Relaxed structures from a DFT study of Ti(cyclo[CCHCHCHCHCH]) adsorbed on Si-terminated TiSi(210) (axes b < c < a)

They can include metastable forms and reference structures, such as a clean host or a free molecule. Learned potentials proposed many of the starting structures, and made any amorphous part.

A slab (C6H5Si32Ti33), relaxed in rev-vdW-DF2 with the first 36 atoms held:
76
Lattice="10.9641 0 0 -4.5495 8.8918 0 0 0 25" pbc="T T F"
Si -0.157 1.901 6
Si 4.657 3.206 6
Si -2.432 6.347 6
Si 2.382 7.652 6
Ti 2.087 3.151 6.142
Ti 6.984 4.295 6.142
Ti -0.188 7.597 6.142
Ti 4.709 8.741 6.142
Ti 1.447 0.019 6.636
Ti 6.344 1.162 6.636
Ti -0.828 4.465 6.636
Ti 4.069 5.608 6.636
Si 3.774 1.107 6.778
Si 8.588 2.413 6.778
Si 1.499 5.553 6.778
Si 6.313 6.859 6.778
Si 8.401 0.67 8.426
Si 2.251 1.975 8.426
Si 6.126 5.116 8.426
Si -0.024 6.421 8.426
Ti -0.319 1.92 8.568
Ti 4.578 3.064 8.568
Ti -2.594 6.366 8.568
Ti 2.303 7.51 8.568
Ti 7.73 3.234 9.062
Ti 1.663 4.377 9.062
Ti 5.455 7.68 9.062
Ti -0.612 8.823 9.062
Si 6.182 1.181 9.204
Si -0.907 4.322 9.204
Si 3.907 5.627 9.204
Si -3.182 8.768 9.204
Si -0.155 0.744 10.852
Si 3.72 3.885 10.852
Si -2.43 5.19 10.852
Si 1.445 8.331 10.852
Ti 8.233 0.678 11.029
Ti 2.179 1.814 11.041
Ti 5.959 5.184 10.978
Ti -0.107 6.258 11.041
Ti 5.31 1.971 11.519
Ti -0.729 3.13 11.497
Ti 3.045 6.451 11.507
Ti -3.04 7.582 11.525
Si 7.657 3.102 11.573
Si 1.523 4.346 11.613
Si -0.771 8.777 11.635
Si 5.338 7.587 11.655
Si 6.092 3.913 13.141
Ti -0.215 0.637 13.344
Ti 3.566 3.946 13.377
Ti 1.313 8.398 13.364
Si 1.335 2.71 13.503
Ti -2.561 5.016 13.496
Si -0.962 7.164 13.485
Si 3.893 8.392 13.522
Ti 2.99 0.846 13.795
Ti 7.852 1.956 13.768
Ti 0.674 5.253 13.754
Ti 5.571 6.306 13.839
Si -0.883 3.116 14.16
Si 2.919 6.31 14.177
Si 5.281 1.944 14.31
Si -3.193 7.752 14.263
H -1.653 5.316 15.523
C 7.355 6.321 15.489
Ti 6.395 4.17 15.556
C -2.69 5.291 15.916
H 5.326 7.111 15.905
C 6.031 6.279 16.108
C 8.03 4.481 17.08
C 5.805 5.487 17.294
H 8.8 3.79 17.421
C 6.819 4.642 17.792
H 4.834 5.543 17.785
H 6.62 4.021 18.667

A slab (C6H5Si32Ti33), relaxed in rev-vdW-DF2 with the first 36 atoms held:
76
Lattice="10.9641 0 0 -4.5495 8.8918 0 0 0 25" pbc="T T F"
Si -0.157 1.901 6
Si 4.657 3.206 6
Si -2.432 6.347 6
Si 2.382 7.652 6
Ti 2.087 3.151 6.142
Ti 6.984 4.295 6.142
Ti -0.188 7.597 6.142
Ti 4.709 8.741 6.142
Ti 1.447 0.019 6.636
Ti 6.344 1.162 6.636
Ti -0.828 4.465 6.636
Ti 4.069 5.608 6.636
Si 3.774 1.107 6.778
Si 8.588 2.413 6.778
Si 1.499 5.553 6.778
Si 6.313 6.859 6.778
Si 8.401 0.67 8.426
Si 2.251 1.975 8.426
Si 6.126 5.116 8.426
Si -0.024 6.421 8.426
Ti -0.319 1.92 8.568
Ti 4.578 3.064 8.568
Ti -2.594 6.366 8.568
Ti 2.303 7.51 8.568
Ti 7.73 3.234 9.062
Ti 1.663 4.377 9.062
Ti 5.455 7.68 9.062
Ti -0.612 8.823 9.062
Si 6.182 1.181 9.204
Si -0.907 4.322 9.204
Si 3.907 5.627 9.204
Si -3.182 8.768 9.204
Si -0.155 0.744 10.852
Si 3.72 3.885 10.852
Si -2.43 5.19 10.852
Si 1.445 8.331 10.852
Ti 8.228 0.719 10.992
Ti 2.178 1.817 11.045
Ti 5.953 5.117 11.04
Ti -0.098 6.263 11.032
Ti 5.327 1.997 11.513
Ti -0.764 3.139 11.508
Ti 3.036 6.428 11.501
Ti -3.009 7.594 11.508
Si 7.616 3.138 11.648
Si 1.507 4.333 11.612
Si 5.381 7.542 11.573
Si -0.745 8.792 11.623
Si 3.861 8.342 13.185
Ti -0.259 0.615 13.362
Ti 3.549 3.952 13.361
Ti -2.497 5.087 13.357
Si 1.28 2.728 13.525
Si 6.163 3.961 13.503
Si -1 7.17 13.49
Ti 1.307 8.383 13.518
Ti 2.85 0.8 13.72
Ti 0.621 5.247 13.731
Ti 7.865 1.863 13.823
Ti 5.513 6.399 13.784
Si 5.077 1.941 14.216
Si -0.945 3.203 14.174
Si 2.944 6.292 14.229
Si -3.25 7.615 14.2
C 6.202 1.145 15.553
H 0.365 8.255 15.633
Ti 3.454 8.531 15.6
H 7.681 2.76 15.859
C 1.296 8.714 16.015
C 7.419 1.711 16.107
C 1.912 8.133 17.184
C 8.024 1.129 17.286
H 1.541 7.187 17.576
H 8.886 1.623 17.735
C 2.943 8.838 17.843
H 3.417 8.397 18.722

A slab (C6H5Si32Ti33, net moment 0.5 μB), relaxed in rev-vdW-DF2 with the first 36 atoms held:
76
Lattice="10.9641 0 0 -4.5495 8.8918 0 0 0 25" pbc="T T F"
Si -0.157 1.901 6
Si 4.657 3.206 6
Si -2.432 6.347 6
Si 2.382 7.652 6
Ti 2.087 3.151 6.142
Ti 6.984 4.295 6.142
Ti -0.188 7.597 6.142
Ti 4.709 8.741 6.142
Ti 1.447 0.019 6.636
Ti 6.344 1.162 6.636
Ti -0.828 4.465 6.636
Ti 4.069 5.608 6.636
Si 3.774 1.107 6.778
Si 8.588 2.413 6.778
Si 1.499 5.553 6.778
Si 6.313 6.859 6.778
Si 8.401 0.67 8.426
Si 2.251 1.975 8.426
Si 6.126 5.116 8.426
Si -0.024 6.421 8.426
Ti -0.319 1.92 8.568
Ti 4.578 3.064 8.568
Ti -2.594 6.366 8.568
Ti 2.303 7.51 8.568
Ti 7.73 3.234 9.062
Ti 1.663 4.377 9.062
Ti 5.455 7.68 9.062
Ti -0.612 8.823 9.062
Si 6.182 1.181 9.204
Si -0.907 4.322 9.204
Si 3.907 5.627 9.204
Si -3.182 8.768 9.204
Si -0.155 0.744 10.852
Si 3.72 3.885 10.852
Si -2.43 5.19 10.852
Si 1.445 8.331 10.852
Ti 8.23 0.718 10.991
Ti 2.172 1.821 11.041
Ti 5.965 5.106 11.038
Ti -0.102 6.271 11.045
Ti 5.326 2.001 11.504
Ti -0.746 3.148 11.498
Ti 3.042 6.43 11.515
Ti -3.012 7.585 11.526
Si 1.518 4.346 11.627
Si 5.376 7.549 11.563
Si -0.757 8.792 11.629
Si 7.64 3.118 11.709
Si 3.846 8.363 13.201
Ti -0.255 0.616 13.368
Ti 3.591 3.927 13.357
Ti -2.489 5.111 13.362
Ti 1.293 8.37 13.382
Si 1.298 2.731 13.519
Si 6.192 3.916 13.556
Si -0.974 7.177 13.552
Ti 5.569 6.364 13.736
Ti 2.918 0.823 13.767
Ti 0.68 5.284 13.767
Ti 7.873 1.811 14.06
Si -0.932 3.24 14.136
Si 5.179 1.867 14.166
Si -3.251 7.636 14.238
Si 3.005 6.338 14.276
Ti 4.42 8.282 15.581
C 7.966 1.252 16.141
H 6.041 0.216 16.36
H -1.064 2.192 16.642
C 7.085 0.245 16.688
C 9.25 1.337 16.834
C 3.013 8.075 17.471
C 9.715 0.314 17.666
H 2.352 7.245 17.728
C 4.378 8.043 17.884
H 10.732 0.356 18.062
H 4.765 7.205 18.462

A slab (C6H5Si32Ti33), relaxed in rev-vdW-DF2 with the first 36 atoms held:
76
Lattice="10.9641 0 0 -4.5495 8.8918 0 0 0 25" pbc="T T F"
Si -0.157 1.901 6
Si 4.657 3.206 6
Si -2.432 6.347 6
Si 2.382 7.652 6
Ti 2.087 3.151 6.142
Ti 6.984 4.295 6.142
Ti -0.188 7.597 6.142
Ti 4.709 8.741 6.142
Ti 1.447 0.019 6.636
Ti 6.344 1.162 6.636
Ti -0.828 4.465 6.636
Ti 4.069 5.608 6.636
Si 3.774 1.107 6.778
Si 8.588 2.413 6.778
Si 1.499 5.553 6.778
Si 6.313 6.859 6.778
Si 8.401 0.67 8.426
Si 2.251 1.975 8.426
Si 6.126 5.116 8.426
Si -0.024 6.421 8.426
Ti -0.319 1.92 8.568
Ti 4.578 3.064 8.568
Ti -2.594 6.366 8.568
Ti 2.303 7.51 8.568
Ti 7.73 3.234 9.062
Ti 1.663 4.377 9.062
Ti 5.455 7.68 9.062
Ti -0.612 8.823 9.062
Si 6.182 1.181 9.204
Si -0.907 4.322 9.204
Si 3.907 5.627 9.204
Si -3.182 8.768 9.204
Si -0.155 0.744 10.852
Si 3.72 3.885 10.852
Si -2.43 5.19 10.852
Si 1.445 8.331 10.852
Ti 8.227 0.668 11.017
Ti 2.175 1.815 11.041
Ti 5.959 5.174 10.99
Ti -0.1 6.259 11.04
Ti 5.314 1.974 11.505
Ti -0.742 3.134 11.511
Ti 3.034 6.444 11.51
Ti -3.033 7.596 11.499
Si 7.654 3.096 11.593
Si 1.518 4.334 11.616
Si 5.339 7.587 11.645
Si -0.763 8.779 11.62
Si 6.087 3.901 13.177
Ti -0.208 0.658 13.336
Ti 3.586 3.943 13.386
Ti 1.301 8.365 13.36
Ti 8.371 5.029 13.513
Si -0.991 7.154 13.498
Si 3.905 8.396 13.523
Si 1.38 2.714 13.552
Ti 0.701 5.282 13.735
Ti 2.942 0.787 13.773
Ti 7.809 1.956 13.837
Ti 5.596 6.314 13.777
Si 5.207 1.865 14.232
Si -0.847 3.156 14.173
Si 2.971 6.319 14.204
Si -3.24 7.674 14.153
C 8.824 3.424 15.577
Ti 6.528 3.807 15.581
H -1.876 5.603 15.644
H 8.338 1.29 15.885
C 8.487 4.754 16.02
C 8.053 2.336 16.142
C 7.64 4.969 17.168
C 7.234 2.55 17.316
H 7.484 5.981 17.539
H 6.734 1.7 17.779
C 7.088 3.851 17.838
H 6.444 4.011 18.704

A slab (C6H5Si32Ti33, net moment 1 μB), relaxed in rev-vdW-DF2 with the first 36 atoms held:
76
Lattice="10.9641 0 0 -4.5495 8.8918 0 0 0 25" pbc="T T F"
Si -0.157 1.901 6
Si 4.657 3.206 6
Si -2.432 6.347 6
Si 2.382 7.652 6
Ti 2.087 3.151 6.142
Ti 6.984 4.295 6.142
Ti -0.188 7.597 6.142
Ti 4.709 8.741 6.142
Ti 1.447 0.019 6.636
Ti 6.344 1.162 6.636
Ti -0.828 4.465 6.636
Ti 4.069 5.608 6.636
Si 3.774 1.107 6.778
Si 8.588 2.413 6.778
Si 1.499 5.553 6.778
Si 6.313 6.859 6.778
Si 8.401 0.67 8.426
Si 2.251 1.975 8.426
Si 6.126 5.116 8.426
Si -0.024 6.421 8.426
Ti -0.319 1.92 8.568
Ti 4.578 3.064 8.568
Ti -2.594 6.366 8.568
Ti 2.303 7.51 8.568
Ti 7.73 3.234 9.062
Ti 1.663 4.377 9.062
Ti 5.455 7.68 9.062
Ti -0.612 8.823 9.062
Si 6.182 1.181 9.204
Si -0.907 4.322 9.204
Si 3.907 5.627 9.204
Si -3.182 8.768 9.204
Si -0.155 0.744 10.852
Si 3.72 3.885 10.852
Si -2.43 5.19 10.852
Si 1.445 8.331 10.852
Ti 8.231 0.691 11.049
Ti 2.178 1.821 11.031
Ti 5.957 5.14 11.038
Ti -0.119 6.282 11.023
Ti 5.325 1.991 11.53
Ti -0.739 3.155 11.547
Ti 3.039 6.445 11.53
Ti -3.027 7.588 11.506
Si 7.629 3.134 11.642
Si 1.51 4.368 11.627
Si 5.342 7.579 11.631
Si -0.757 8.8 11.644
Ti -0.222 0.616 13.34
Ti 3.629 3.88 13.271
Si 1.317 2.689 13.412
Ti -2.511 5.086 13.352
Ti 1.31 8.362 13.364
Si 6.188 3.906 13.532
Si -0.97 7.17 13.514
Si 3.902 8.342 13.552
Ti 2.932 0.849 13.809
Ti 7.823 1.874 13.784
Ti 0.644 5.228 13.85
Ti 5.586 6.335 13.778
Si 5.229 1.831 14.23
Si 2.954 6.226 14.196
Si -3.214 7.627 14.185
Si -1.018 3.151 14.337
Ti 2.386 3.984 15.609
C 0.128 3.612 15.837
H -0.177 5.797 15.825
H 0.678 1.522 16.232
C 0.453 4.963 16.207
C 0.866 2.563 16.503
C 1.4 5.251 17.251
C 1.784 2.853 17.549
H 1.631 6.29 17.486
C 2.036 4.194 17.933
H 2.289 2.034 18.063
H 2.761 4.407 18.718
